Relaxed structures from a DFT study of interstitial H in amorphous InGaZnO4 of low density (4.75 g/cm³)

They can include metastable forms and reference structures, such as a clean host or a free molecule. Learned potentials proposed many of the starting structures, and made any amorphous part.

A periodic cell (24 Ga, 1 H, 24 In, 96 O and 24 Zn atoms, charge +1), relaxed in r2SCAN:
169
Lattice="13.7735 0 0 0 13.7735 0 0 0 13.7735" pbc="T T T"
O 8.668 8.438 0.032
O 3.49 9.753 0.118
O 0.921 12.272 0.121
Ga 13.176 1.584 0.2
O 2.554 7.031 0.326
O 8.62 2.198 0.45
O 5.734 7.783 0.407
O 11.977 0.197 0.552
O 5.425 2.812 0.58
O 9.864 5.374 0.599
Ga 1.908 10.767 0.609
Zn 12.682 12.164 0.571
Ga 2.625 5.194 0.656
In 10.61 8.94 0.716
Zn 4.757 1.032 0.847
Ga 7.508 7.187 0.853
Zn 7.014 12.731 0.942
O 3.023 0.281 1
O 6.75 10.883 0.976
O 12.358 4.859 1.326
O 7.25 5.387 1.496
In 4.06 7.705 1.612
O 8.82 13.379 1.704
O 13.465 2.146 1.911
Zn 5.608 4.186 1.943
O 4.069 5.378 1.9
O 1.534 4.642 2.119
Ga 10.895 5.739 2.087
O 6.116 0.353 2.157
Ga 13.622 3.965 2.316
O 11.022 7.522 2.299
O 2.364 11.357 2.295
In 8.004 1.436 2.361
O 10.184 10.082 2.418
O 7.606 8.057 2.629
Zn 7.042 9.957 2.618
O 11.96 12.471 2.664
Zn 12.752 0.568 2.91
O 4.986 9.55 2.884
In 9.768 11.981 2.944
In 2.392 13.572 2.886
O 7.049 3.154 3.079
Zn 8.1 4.822 3.224
Ga 3.797 10.898 3.307
H 12.447 11.912 3.284
O 10.014 4.885 3.489
O 3.184 7.512 3.458
Zn 10.056 8.533 3.534
O 3.702 1.414 3.651
In 2.673 5.498 3.662
Ga 5.244 0.379 3.795
O 0.595 13.687 3.79
O 4.158 12.622 3.932
O 13.011 4.193 4.017
O 7.954 11.034 4.009
O 9.432 2.036 4.206
Ga 7.528 7.527 4.407
In 11.134 3.472 4.521
O 6.971 5.83 4.499
O 3.995 4.154 4.617
O 12.071 1.283 4.671
O 6.78 0.587 4.758
In 4.41 8.578 4.752
Zn 7.599 2.431 4.909
O 9.717 12.904 4.855
O 3.346 10.316 5.044
Ga 3.245 2.531 5.081
O 9.095 8.243 5.082
Zn 7.728 12.748 5.063
Ga 10.39 0.745 5.238
O 1.433 2.589 5.412
O 1.475 5.759 5.361
O 6.471 8.682 5.567
In 0.341 0.797 5.677
In 5.533 4.948 5.761
In 8.234 9.987 5.911
Zn 3.24 11.98 5.918
In 0.205 4.242 5.958
O 4.437 6.995 6.053
O 6.762 3.361 6.223
O 11.917 3.788 6.439
O 1.936 13.369 6.361
O 4.068 1.706 6.494
Zn 2.702 6.395 6.65
O 7.384 11.787 6.719
O 10.236 1.418 6.977
Zn 5.791 2.104 7.252
O 4.321 12.738 7.378
Ga 3.151 0.439 7.475
O 13.312 1.469 7.527
In 5.862 7.733 7.462
Ga 11.705 2.4 7.644
O 3.517 4.809 7.643
O 6.051 5.57 7.673
O 9.333 9.865 7.675
O 6.865 0.603 7.816
Ga 6.092 12.715 7.779
Zn 8.724 0.861 8.019
O 0.638 4.232 8.139
O 2.169 7.117 8.392
O 7.676 7.501 8.397
Zn 0.863 2.213 8.79
O 4.949 8.957 8.835
In 8.595 11.386 8.83
Ga 2.109 5.181 8.886
Ga 7.391 5.761 8.942
O 2.46 1.168 8.983
O 5.63 2.95 9.009
Ga 4.822 4.607 9.033
Zn 9.095 8.527 9.101
O 9.511 13.146 9.126
O 12.611 6.788 9.224
O 6.577 11.796 9.264
O 11.466 3.094 9.363
O 8.87 4.976 9.494
Zn 3.429 8.148 9.621
In 0.556 7.835 9.736
In 13.062 4.768 9.809
O 8.421 1.766 9.891
Zn 9.635 3.351 10.149
Ga 6.527 1.907 10.187
O 3.292 4.4 10.154
O 5.957 5.661 10.167
In 6.108 10.036 10.22
O 8.296 9.947 10.371
O 5.41 0.441 10.492
O 1.166 5.839 10.505
Zn 3.483 1.063 10.575
O 0.216 2.854 10.567
O 2.01 9.055 10.581
Ga 9.389 0.286 10.682
O 9.591 7.571 10.776
Zn 12.315 2.032 10.986
O 12.99 9.003 10.975
In 11.63 7.388 11.069
O 11.023 0.734 11.339
Zn 8.944 5.779 11.293
O 3.647 7.124 11.388
O 12.012 5.38 11.485
Ga 2.776 5.424 11.609
O 6.327 8.618 11.764
O 5.342 11.189 11.815
O 6.536 2.787 11.866
Zn 8.373 8.702 11.926
Ga 5.041 12.981 11.858
O 3.185 13.242 11.884
Zn 1.574 2.826 12.032
O 9.556 3.999 12.034
In 5.639 6.596 12.037
O 3.45 2.256 12.084
O 8.652 0.075 12.347
In 2.396 8.453 12.542
Ga 4.869 3.253 12.635
O 7.566 6.069 12.709
O 4.388 5.018 12.771
Ga 12.962 9.4 12.776
O 0.824 1.224 12.917
Zn 7.246 1.306 12.924
O 1.771 4.544 12.941
O 11.925 2.56 13.03
O 11.819 7.937 13.134
In 11.389 4.563 13.201
Ga 2.045 13.648 13.252
O 5.914 13.701 13.341
In 10.283 0.985 13.364
In 5.602 9.855 13.412
O 0.851 9.459 13.579
In 8.199 4.255 13.674
O 11.894 10.586 13.698

A periodic cell (24 Ga, 1 H, 24 In, 96 O and 24 Zn atoms, charge +1), relaxed in HSE06:
169
Lattice="13.7735 0 0 0 13.7735 0 0 0 13.7735" pbc="T T T"
O 8.684 8.429 0.04
O 3.472 9.777 0.088
O 0.91 12.26 0.101
Ga 13.154 1.573 0.205
O 2.548 7.046 0.342
O 8.617 2.206 0.436
O 5.727 7.796 0.418
O 11.943 0.195 0.485
Zn 12.656 12.173 0.538
O 5.408 2.804 0.555
O 9.893 5.357 0.608
Ga 1.891 10.762 0.607
Ga 2.559 5.217 0.693
In 10.614 8.948 0.729
Zn 4.733 1.024 0.817
Ga 7.496 7.213 0.864
Zn 6.99 12.712 0.941
O 2.997 0.28 1.007
O 6.717 10.867 0.97
O 12.372 4.867 1.334
O 7.26 5.395 1.472
In 4.074 7.657 1.618
O 8.769 13.363 1.754
O 13.431 2.14 1.915
Zn 5.614 4.199 1.875
O 4.041 5.359 1.889
O 6.074 0.35 2.136
Ga 10.913 5.75 2.094
O 1.504 4.654 2.155
In 7.953 1.421 2.318
Ga 13.599 3.952 2.342
O 11.036 7.532 2.3
O 2.34 11.352 2.293
O 10.249 10.106 2.437
O 7.576 8.064 2.629
Zn 7.009 9.965 2.628
O 11.969 12.51 2.65
O 4.959 9.56 2.908
In 2.399 13.572 2.894
Zn 12.784 0.582 2.972
O 7.09 3.148 3.049
In 9.778 11.99 2.957
Zn 8.113 4.828 3.206
H 12.46 11.936 3.247
Ga 3.759 10.894 3.319
O 10.027 4.912 3.496
O 3.221 7.481 3.462
Zn 10.138 8.568 3.569
O 3.698 1.408 3.677
In 2.663 5.493 3.686
Ga 5.233 0.367 3.786
O 0.632 13.698 3.824
O 4.139 12.616 3.925
O 12.996 4.164 4.041
O 7.976 11.024 4.005
O 9.489 2.073 4.271
Ga 7.546 7.536 4.401
O 6.991 5.838 4.488
In 11.113 3.509 4.565
O 3.973 4.162 4.649
O 6.797 0.576 4.699
O 12.112 1.249 4.736
In 4.411 8.584 4.754
Zn 7.621 2.415 4.886
O 9.73 12.924 4.852
Ga 3.241 2.526 5.104
O 9.107 8.258 5.067
O 3.32 10.3 5.052
Zn 7.745 12.744 5.058
Ga 10.42 0.75 5.271
O 1.432 2.583 5.448
O 1.463 5.753 5.372
O 6.479 8.675 5.563
In 0.347 0.788 5.717
In 5.555 4.952 5.726
In 8.23 9.984 5.904
In 0.207 4.236 5.977
Zn 3.196 11.939 5.967
O 4.435 7.018 6.057
O 6.733 3.341 6.172
O 1.911 13.339 6.412
O 4.054 1.687 6.511
O 11.923 3.792 6.46
Zn 2.699 6.409 6.658
O 7.367 11.772 6.695
O 10.255 1.401 7.014
Zn 5.792 2.098 7.242
O 4.316 12.718 7.386
Ga 3.146 0.417 7.491
In 5.864 7.725 7.457
O 13.318 1.474 7.554
O 6.05 5.562 7.631
Ga 11.715 2.401 7.663
O 3.503 4.839 7.661
O 9.331 9.869 7.658
O 6.867 0.582 7.781
Ga 6.092 12.696 7.767
Zn 8.725 0.836 8.033
O 0.64 4.249 8.156
O 7.698 7.474 8.332
O 2.151 7.137 8.398
Zn 0.873 2.22 8.809
In 8.596 11.361 8.831
Ga 2.107 5.204 8.903
Ga 7.395 5.746 8.89
O 4.975 8.929 8.853
O 2.459 1.154 8.991
O 5.643 2.96 8.995
Ga 4.819 4.61 9.019
Zn 9.093 8.506 9.075
O 9.496 13.114 9.142
O 12.619 6.79 9.243
O 6.585 11.763 9.238
O 11.475 3.114 9.369
O 8.85 4.953 9.477
Zn 3.417 8.165 9.624
In 0.552 7.842 9.744
In 13.079 4.783 9.826
O 8.412 1.747 9.89
Zn 9.629 3.341 10.142
O 5.959 5.698 10.112
Ga 6.515 1.9 10.173
O 3.303 4.424 10.155
In 6.114 10.029 10.226
O 8.289 9.919 10.35
O 5.409 0.428 10.483
O 1.181 5.857 10.518
Zn 3.479 1.042 10.584
O 0.225 2.873 10.58
O 1.996 9.051 10.595
Ga 9.385 0.272 10.68
O 9.605 7.562 10.761
Zn 12.319 2.052 10.974
O 12.981 9.001 10.977
In 11.633 7.391 11.075
O 11.01 0.769 11.311
Zn 8.944 5.77 11.263
O 3.655 7.148 11.408
O 12.04 5.396 11.504
Ga 2.813 5.438 11.619
O 6.526 2.767 11.844
O 6.332 8.624 11.78
O 5.346 11.183 11.803
Zn 8.383 8.682 11.925
Ga 5.038 12.972 11.851
O 3.186 13.242 11.903
O 9.575 4.008 12.03
In 5.662 6.597 11.993
O 3.45 2.264 12.068
Zn 1.577 2.833 12.053
O 8.668 0.08 12.35
In 2.392 8.461 12.549
Ga 4.871 3.256 12.611
O 4.441 5.027 12.719
O 7.572 6.063 12.683
Ga 12.954 9.401 12.774
O 0.821 1.235 12.944
Zn 7.245 1.302 12.907
O 1.808 4.557 12.947
O 11.926 2.576 13.033
O 11.804 7.95 13.133
In 11.412 4.575 13.205
In 10.286 1.034 13.321
Ga 2.027 13.641 13.257
O 5.915 13.694 13.327
In 5.572 9.854 13.406
O 0.839 9.45 13.58
In 8.237 4.278 13.666
O 11.879 10.583 13.683

A periodic cell (24 Ga, 24 In, 96 O and 24 Zn atoms), relaxed in r2SCAN:
168
Lattice="13.7735 0 0 0 13.7735 0 0 0 13.7735" pbc="T T T"
O 8.642 8.437 0.018
O 3.482 9.773 0.107
O 0.905 12.262 0.128
Ga 13.15 1.523 0.197
O 11.955 0.131 0.293
O 2.562 7.032 0.343
O 8.623 2.188 0.447
O 5.719 7.747 0.406
O 5.422 2.804 0.591
O 9.88 5.402 0.605
Ga 1.892 10.778 0.621
Ga 2.634 5.19 0.664
In 10.593 8.924 0.681
Ga 7.498 7.146 0.825
Zn 12.566 12.118 0.78
Zn 4.753 1.027 0.871
O 3.025 0.275 1.008
O 6.801 10.863 0.986
Zn 7.013 12.719 1.01
O 12.378 4.862 1.334
O 7.255 5.352 1.494
In 4.04 7.729 1.649
O 8.781 13.356 1.782
O 13.357 2.079 1.926
O 4.068 5.354 1.91
Zn 5.613 4.174 1.955
O 1.536 4.571 2.109
Ga 10.924 5.759 2.091
O 6.105 0.362 2.183
Ga 13.615 3.892 2.305
O 11.084 7.556 2.289
O 9.837 10.065 2.306
O 2.363 11.362 2.305
In 8.017 1.425 2.372
Zn 7.708 9.97 2.396
O 7.685 7.999 2.595
O 11.932 12.504 2.611
O 4.872 9.465 2.823
In 2.4 13.554 2.892
Zn 12.723 0.431 2.985
In 9.962 12.05 2.985
O 7.075 3.148 3.089
Zn 8.117 4.825 3.23
Ga 3.799 10.87 3.3
O 10.035 4.911 3.492
O 3.149 7.448 3.494
Zn 10.06 8.503 3.508
O 3.713 1.4 3.679
In 2.655 5.447 3.662
Ga 5.25 0.36 3.824
O 0.646 13.765 3.825
O 4.165 12.599 3.94
O 13.03 4.181 4.009
O 8.055 11.051 4.044
O 9.453 2.054 4.24
Ga 7.519 7.543 4.388
In 11.153 3.47 4.514
O 6.967 5.841 4.489
O 4.001 4.141 4.634
O 12.095 1.305 4.732
In 4.41 8.561 4.724
O 6.784 0.577 4.791
Zn 7.604 2.421 4.921
O 9.75 12.93 4.927
Zn 7.772 12.746 5.045
Ga 3.252 2.518 5.101
O 9.102 8.242 5.06
O 3.364 10.307 5.056
Ga 10.416 0.769 5.288
O 1.472 5.755 5.37
O 1.45 2.601 5.458
O 6.481 8.685 5.559
In 0.346 0.81 5.708
In 5.537 4.961 5.765
In 8.251 9.995 5.895
Zn 3.229 11.978 5.91
In 0.206 4.245 5.965
O 4.451 7.004 6.063
O 6.757 3.363 6.224
O 11.92 3.824 6.439
O 1.924 13.355 6.4
O 4.065 1.696 6.521
Zn 2.708 6.409 6.64
O 7.39 11.796 6.729
O 10.235 1.469 7.015
Zn 5.784 2.116 7.264
O 4.314 12.726 7.382
Ga 3.147 0.425 7.498
In 5.874 7.749 7.458
O 13.316 1.503 7.555
O 3.519 4.829 7.646
Ga 11.715 2.445 7.656
O 6.057 5.575 7.683
O 9.334 9.863 7.671
O 6.846 0.61 7.83
Ga 6.086 12.717 7.767
Zn 8.703 0.888 8.002
O 0.643 4.256 8.146
O 2.171 7.138 8.388
O 7.683 7.501 8.399
Zn 0.879 2.234 8.806
O 4.961 8.957 8.848
In 8.565 11.392 8.8
Ga 2.111 5.208 8.885
O 2.462 1.165 9.004
O 5.613 2.96 9.023
Ga 4.821 4.624 9.038
Ga 7.39 5.768 8.959
Zn 9.091 8.54 9.102
O 9.481 13.153 9.099
O 12.617 6.824 9.219
O 6.552 11.803 9.266
O 11.483 3.171 9.358
O 8.865 4.977 9.516
Zn 3.435 8.153 9.627
In 0.563 7.864 9.744
In 13.065 4.797 9.803
O 8.395 1.797 9.87
Ga 6.514 1.921 10.202
Zn 9.649 3.349 10.163
O 3.287 4.423 10.152
O 5.955 5.675 10.18
In 6.095 10.053 10.244
O 8.284 9.958 10.361
O 5.414 0.448 10.529
O 1.164 5.869 10.507
Ga 9.344 0.304 10.642
Zn 3.48 1.056 10.6
O 0.24 2.883 10.575
O 2.023 9.071 10.588
O 9.588 7.583 10.779
Zn 12.331 2.093 10.99
O 12.995 9.023 10.995
In 11.631 7.409 11.059
O 10.953 0.876 11.242
Zn 8.956 5.785 11.307
O 3.642 7.13 11.395
O 12.001 5.398 11.472
Ga 2.771 5.432 11.614
O 6.319 8.625 11.779
O 6.543 2.791 11.885
Zn 8.357 8.717 11.914
O 5.355 11.189 11.857
Ga 5.043 12.98 11.893
O 3.188 13.246 11.905
O 9.572 4.007 12.048
O 3.455 2.276 12.082
Zn 1.575 2.832 12.063
In 5.631 6.603 12.058
O 8.64 0.081 12.315
In 2.404 8.461 12.555
Ga 4.874 3.256 12.65
O 7.567 6.061 12.722
O 4.384 5.019 12.777
Ga 12.967 9.392 12.806
O 0.848 1.241 12.949
Zn 7.235 1.289 12.94
O 1.765 4.564 12.944
O 11.962 2.593 13.016
O 11.826 7.905 13.129
In 11.417 4.586 13.207
In 10.281 1.03 13.289
Ga 2.027 13.626 13.273
O 5.918 13.686 13.378
In 5.604 9.843 13.464
O 0.853 9.439 13.602
In 8.221 4.242 13.683
O 11.88 10.534 13.748

A periodic cell (24 Ga, 24 In, 96 O and 24 Zn atoms), relaxed in HSE06:
168
Lattice="13.7735 0 0 0 13.7735 0 0 0 13.7735" pbc="T T T"
O 8.66 8.428 0.016
O 3.472 9.803 0.072
O 0.9 12.254 0.102
Ga 13.136 1.524 0.211
O 11.932 0.145 0.273
O 8.62 2.199 0.427
O 2.555 7.055 0.362
O 5.712 7.757 0.416
O 5.419 2.796 0.564
O 9.906 5.388 0.613
Ga 1.88 10.778 0.608
Ga 2.558 5.223 0.709
In 10.6 8.931 0.682
Zn 4.73 1.022 0.837
Ga 7.488 7.167 0.822
Zn 12.531 12.127 0.762
O 3 0.28 1.013
O 6.784 10.845 0.981
Zn 6.989 12.7 0.999
O 12.385 4.869 1.347
O 7.263 5.359 1.469
In 4.049 7.699 1.662
O 8.738 13.354 1.819
O 13.346 2.078 1.935
Zn 5.612 4.198 1.877
O 4.035 5.339 1.9
O 1.496 4.597 2.149
Ga 10.937 5.773 2.098
O 6.061 0.351 2.158
In 7.951 1.415 2.318
Ga 13.587 3.882 2.337
O 11.092 7.57 2.285
O 9.858 10.086 2.301
O 2.336 11.361 2.296
Zn 7.733 9.979 2.385
O 7.676 8.008 2.589
O 11.916 12.523 2.596
O 4.817 9.456 2.83
In 2.401 13.553 2.894
Zn 12.739 0.423 3.034
In 9.962 12.071 2.995
O 7.116 3.142 3.06
Zn 8.125 4.834 3.214
Ga 3.752 10.862 3.306
O 10.043 4.946 3.501
O 3.176 7.412 3.504
Zn 10.098 8.54 3.516
O 3.707 1.391 3.703
In 2.641 5.439 3.691
Ga 5.236 0.342 3.812
O 4.144 12.589 3.929
O 0.675 13.766 3.851
O 13.011 4.16 4.041
O 8.084 11.047 4.048
O 9.511 2.103 4.321
Ga 7.527 7.553 4.378
O 6.972 5.852 4.47
In 11.128 3.517 4.565
O 6.794 0.567 4.732
O 3.977 4.146 4.666
In 4.399 8.564 4.727
O 12.136 1.267 4.786
Zn 7.624 2.406 4.897
O 9.758 12.962 4.921
O 9.106 8.254 5.044
Zn 7.788 12.748 5.048
Ga 3.248 2.509 5.124
O 3.335 10.293 5.06
Ga 10.448 0.781 5.323
O 1.459 5.746 5.388
O 1.447 2.592 5.49
O 6.481 8.681 5.551
In 0.349 0.799 5.736
In 5.552 4.964 5.732
In 8.247 9.992 5.888
Zn 3.19 11.944 5.949
In 0.209 4.235 5.989
O 4.446 7.025 6.068
O 6.725 3.346 6.172
O 1.9 13.33 6.442
O 4.051 1.679 6.54
O 11.928 3.826 6.468
Zn 2.703 6.42 6.652
O 7.381 11.783 6.713
O 10.261 1.445 7.061
Zn 5.786 2.11 7.251
O 4.311 12.709 7.386
Ga 3.14 0.403 7.512
In 5.876 7.743 7.45
O 13.325 1.505 7.58
O 6.058 5.569 7.641
Ga 11.728 2.441 7.682
O 3.51 4.856 7.666
O 9.333 9.868 7.652
O 6.851 0.592 7.8
Ga 6.086 12.701 7.759
Zn 8.71 0.858 8.022
O 0.648 4.267 8.168
O 7.705 7.478 8.335
O 2.156 7.153 8.398
Zn 0.887 2.234 8.828
In 8.566 11.37 8.797
Ga 2.112 5.224 8.906
Ga 7.396 5.756 8.906
O 4.986 8.931 8.863
O 2.461 1.147 9.013
O 5.634 2.972 9.007
Ga 4.822 4.628 9.026
Zn 9.092 8.521 9.074
O 9.473 13.117 9.123
O 12.629 6.819 9.24
O 6.559 11.771 9.243
O 11.496 3.183 9.374
O 8.846 4.956 9.499
Zn 3.426 8.167 9.629
In 13.086 4.805 9.825
In 0.562 7.865 9.754
O 8.393 1.772 9.874
O 5.961 5.713 10.127
Ga 6.507 1.91 10.182
Zn 9.645 3.341 10.157
O 3.303 4.444 10.156
In 6.102 10.045 10.248
O 8.279 9.933 10.338
O 5.414 0.434 10.516
O 1.183 5.881 10.523
Zn 3.477 1.038 10.609
O 0.249 2.896 10.593
O 2.011 9.066 10.6
Ga 9.351 0.287 10.65
O 9.605 7.574 10.76
Zn 12.336 2.107 10.995
O 12.985 9.023 10.988
In 11.638 7.407 11.065
O 10.947 0.895 11.235
Zn 8.955 5.779 11.279
O 3.653 7.153 11.417
O 12.033 5.411 11.497
Ga 2.814 5.444 11.628
O 6.327 8.63 11.791
O 5.364 11.183 11.848
O 6.535 2.77 11.856
Zn 8.37 8.701 11.906
Ga 5.041 12.97 11.883
O 3.19 13.246 11.921
O 9.589 4.021 12.043
In 5.656 6.607 12.017
O 3.457 2.283 12.07
Zn 1.581 2.839 12.086
O 8.659 0.079 12.324
Ga 4.881 3.258 12.623
In 2.405 8.471 12.561
O 4.446 5.027 12.722
O 7.575 6.062 12.704
Ga 12.963 9.399 12.795
Zn 7.237 1.287 12.914
O 0.842 1.252 12.975
O 11.957 2.604 13.029
O 1.808 4.577 12.955
O 11.82 7.922 13.121
In 11.436 4.595 13.214
In 10.283 1.06 13.268
Ga 2.012 13.625 13.275
O 5.921 13.683 13.359
In 5.585 9.84 13.46
O 0.846 9.436 13.593
In 8.257 4.265 13.676
O 11.867 10.535 13.731

A periodic cell (24 Ga, 1 H, 24 In, 96 O and 24 Zn atoms, charge +1), relaxed in r2SCAN:
169
Lattice="13.7735 0 0 0 13.7735 0 0 0 13.7735" pbc="T T T"
O 8.637 8.444 0.016
O 3.492 9.782 0.089
O 0.925 12.273 0.108
Ga 13.18 1.595 0.222
O 2.571 7.048 0.333
O 5.73 7.766 0.408
O 8.628 2.199 0.469
O 11.999 0.192 0.622
O 5.42 2.804 0.594
O 9.853 5.407 0.6
Ga 1.918 10.773 0.602
Zn 12.717 12.16 0.563
Ga 2.628 5.209 0.662
In 10.58 8.951 0.672
Ga 7.502 7.145 0.816
Zn 4.758 1.024 0.862
Zn 7.036 12.736 0.949
O 3.023 0.283 1.009
O 6.816 10.883 0.972
O 12.346 4.876 1.333
O 7.239 5.358 1.49
In 4.057 7.724 1.645
O 8.867 13.405 1.713
O 13.463 2.166 1.928
O 4.066 5.37 1.908
Zn 5.598 4.179 1.956
O 1.523 4.655 2.117
Ga 10.893 5.781 2.08
O 6.137 0.347 2.16
Ga 13.613 3.983 2.326
O 11.062 7.578 2.275
O 9.833 10.076 2.303
O 2.361 11.36 2.291
In 8.008 1.444 2.381
Zn 7.582 9.948 2.429
O 7.693 7.997 2.608
O 11.971 12.401 2.702
O 4.912 9.478 2.824
Zn 12.746 0.563 2.902
In 2.397 13.552 2.896
In 9.815 12.019 2.983
O 7.056 3.16 3.096
Zn 8.092 4.841 3.227
Ga 3.811 10.87 3.28
H 12.493 11.894 3.339
O 10.009 4.946 3.494
O 3.15 7.476 3.484
Zn 10.005 8.489 3.488
O 3.713 1.39 3.667
In 2.663 5.476 3.673
Ga 5.26 0.357 3.797
O 0.586 13.674 3.776
O 4.176 12.601 3.913
O 13.003 4.217 4.027
O 8.012 11.065 4.04
O 9.447 2.079 4.236
Ga 7.504 7.54 4.407
In 11.123 3.52 4.53
O 6.944 5.843 4.493
O 3.998 4.141 4.619
O 12.086 1.288 4.667
In 4.406 8.571 4.729
O 6.801 0.594 4.751
Zn 7.595 2.447 4.926
O 9.743 12.943 4.881
O 3.358 10.317 5.033
Ga 3.25 2.519 5.086
O 9.084 8.258 5.065
Zn 7.753 12.764 5.087
Ga 10.408 0.785 5.262
O 1.434 2.584 5.4
O 1.473 5.742 5.381
O 6.467 8.694 5.566
In 0.339 0.795 5.667
In 5.517 4.957 5.773
In 8.23 9.995 5.916
Zn 3.257 11.978 5.902
In 0.205 4.23 5.972
O 4.438 7.006 6.06
O 6.753 3.374 6.237
O 1.945 13.371 6.341
O 4.067 1.713 6.513
O 11.914 3.793 6.452
Zn 2.703 6.404 6.651
O 7.392 11.8 6.737
O 10.24 1.428 7.006
Zn 5.79 2.114 7.27
O 4.322 12.74 7.372
Ga 3.146 0.434 7.475
O 13.318 1.474 7.525
In 5.861 7.746 7.463
O 3.525 4.813 7.646
Ga 11.713 2.406 7.661
O 6.049 5.58 7.682
O 9.334 9.874 7.677
O 6.871 0.611 7.817
Ga 6.09 12.726 7.787
Zn 8.729 0.861 8.047
O 0.641 4.219 8.153
O 2.166 7.113 8.396
O 7.683 7.504 8.384
Zn 0.863 2.202 8.804
O 4.951 8.961 8.845
In 8.585 11.394 8.831
Ga 2.113 5.178 8.885
Ga 7.394 5.771 8.944
O 2.458 1.152 8.991
O 5.642 2.958 9.028
Ga 4.829 4.615 9.041
Zn 9.093 8.535 9.098
O 12.613 6.779 9.231
O 9.51 13.147 9.155
O 6.566 11.806 9.275
O 11.468 3.085 9.385
O 8.868 4.978 9.503
Zn 3.427 8.149 9.619
In 0.556 7.831 9.741
In 13.069 4.76 9.827
O 8.43 1.763 9.921
Ga 6.535 1.917 10.211
Zn 9.636 3.356 10.158
O 3.295 4.4 10.155
O 5.965 5.67 10.177
In 6.096 10.049 10.236
O 8.286 9.95 10.366
O 5.419 0.45 10.51
O 1.167 5.833 10.506
Zn 3.489 1.063 10.58
O 0.211 2.842 10.584
O 2.008 9.055 10.58
Ga 9.398 0.28 10.716
O 9.586 7.575 10.775
Zn 12.309 2.019 11.012
O 12.988 9 10.982
In 11.626 7.383 11.062
Zn 8.938 5.785 11.3
O 11.035 0.706 11.388
O 3.639 7.12 11.384
O 12.015 5.378 11.499
Ga 2.774 5.421 11.611
O 6.315 8.623 11.771
O 5.37 11.195 11.849
O 6.543 2.794 11.891
Zn 8.355 8.707 11.91
Ga 5.05 12.983 11.873
O 3.193 13.245 11.892
Zn 1.573 2.83 12.046
O 9.556 4.01 12.042
In 5.627 6.603 12.046
O 3.447 2.257 12.088
O 8.653 0.066 12.378
In 2.407 8.46 12.542
Ga 4.865 3.251 12.652
O 7.559 6.067 12.721
O 4.385 5.017 12.774
Ga 12.968 9.39 12.785
O 0.82 1.228 12.931
Zn 7.25 1.307 12.945
O 1.77 4.552 12.949
O 11.908 2.55 13.062
O 11.808 7.937 13.126
In 11.379 4.561 13.212
Ga 2.052 13.657 13.257
In 10.284 0.951 13.418
O 5.92 13.703 13.357
In 5.616 9.85 13.451
O 0.854 9.46 13.582
In 8.197 4.242 13.676
O 11.904 10.575 13.731
